Relaxed point defects in BiCuAg2Al4O12 (Pmmm)

Each is one defect in a periodic cell, named by the atoms that it adds and removes. Nearby atoms may have rearranged, and its site needn't be the most stable one. Unless it was free, the lattice is the bulk crystal's, which may come from another functional.

One O vacancy (Ag8Al16Bi4Cu4O47, net moment 2 μB), relaxed in r2SCAN:
79
Lattice="-7.2923 -7.2365 0 0 7.2365 7.3203 -14.5845 14.4729 14.6406" pbc="T T T"
O -7.257 -5.113 1.333
Al -1.797 1.796 1.843
O -8.793 -2.26 3.667
O -1.497 2.266 3.702
O -10.948 -1.478 5.006
O -8.645 -0.024 5.154
O -5.94 0.018 5.152
O -3.731 1.416 5.153
Al -5.573 1.858 5.254
Al -9.09 1.796 5.477
Al -5.477 5.425 5.497
Al -1.847 5.416 5.515
O -5.053 3.563 5.858
O -2.312 3.623 5.862
O -7.257 2.123 5.987
Bi -7.423 0.007 7.32
O -12.279 1.288 7.32
O -9.517 1.271 7.32
Ag -10.888 3.626 7.32
Cu -7.235 3.61 7.32
O -5.006 5.944 7.32
O -2.251 5.961 7.32
Bi -7.31 7.138 7.32
Cu -3.633 7.235 7.32
O -14.566 2.258 8.593
O -7.248 5.082 8.66
O -12.267 3.644 8.759
O -9.545 3.597 8.824
Al -12.746 1.811 9.075
Al -9.045 5.415 9.108
Al -5.477 5.425 9.144
O -8.641 7.252 9.474
O -5.937 7.254 9.481
O -10.915 5.739 9.593
O -3.633 8.708 9.645
Ag -14.602 3.64 10.918
Bi -10.905 3.685 10.898
O -13.098 4.982 10.94
Ag -10.946 7.231 10.939
O -8.79 9.503 10.939
O -5.832 9.53 10.861
O -16.085 4.976 10.974
Ag -14.587 7.229 10.995
Ag -7.295 7.229 10.966
Bi -10.905 10.921 11.063
O -10.925 8.708 12.316
O -18.207 5.739 12.367
O -15.934 7.252 12.486
O -13.23 7.254 12.48
Al -12.746 9.047 12.886
Al -16.41 9.058 12.88
Al -12.76 12.7 12.89
Al -9.045 12.651 12.853
O -9.545 10.834 13.137
O -12.267 10.88 13.202
O -7.248 12.319 13.301
O -14.566 9.494 13.368
O -16.777 8.542 14.641
Ag -18.268 10.814 14.641
Cu -14.586 10.865 14.641
O -9.391 13.105 14.641
O -12.359 13.312 14.641
Cu -10.806 14.428 14.641
O -14.599 12.26 15.919
O -19.638 10.8 16.103
O -16.897 10.859 16.099
Al -16.41 9.058 16.401
Al -16.432 12.653 16.446
Al -12.76 12.7 16.391
Al -12.865 16.331 16.707
O -15.937 14.449 16.807
O -13.233 14.491 16.809
O -11.023 15.889 16.807
O -18.24 12.995 16.955
O -20.39 12.219 18.341
Ag -18.238 14.467 18.342
O -13.124 16.767 18.42
Ag -14.602 18.113 18.363
O -14.599 19.497 20.683
